Relaxed crystal structures

Pb4SnTe5 (I4/mmm), relaxed in r2SCAN+rVV10:
{"group": "I4/mmm", "cell": {"a": 4.57, "c": 32.31}, "sites": [["Sn", "2a", 0, 0, 0], ["Pb", "4e", 0, 0, 0.1993], ["Pb", "4e", 0, 0, 0.4003], ["Te", "2b", 0, 0, 0.5], ["Te", "4e", 0, 0, 0.0984], ["Te", "4e", 0, 0, 0.2996]]}
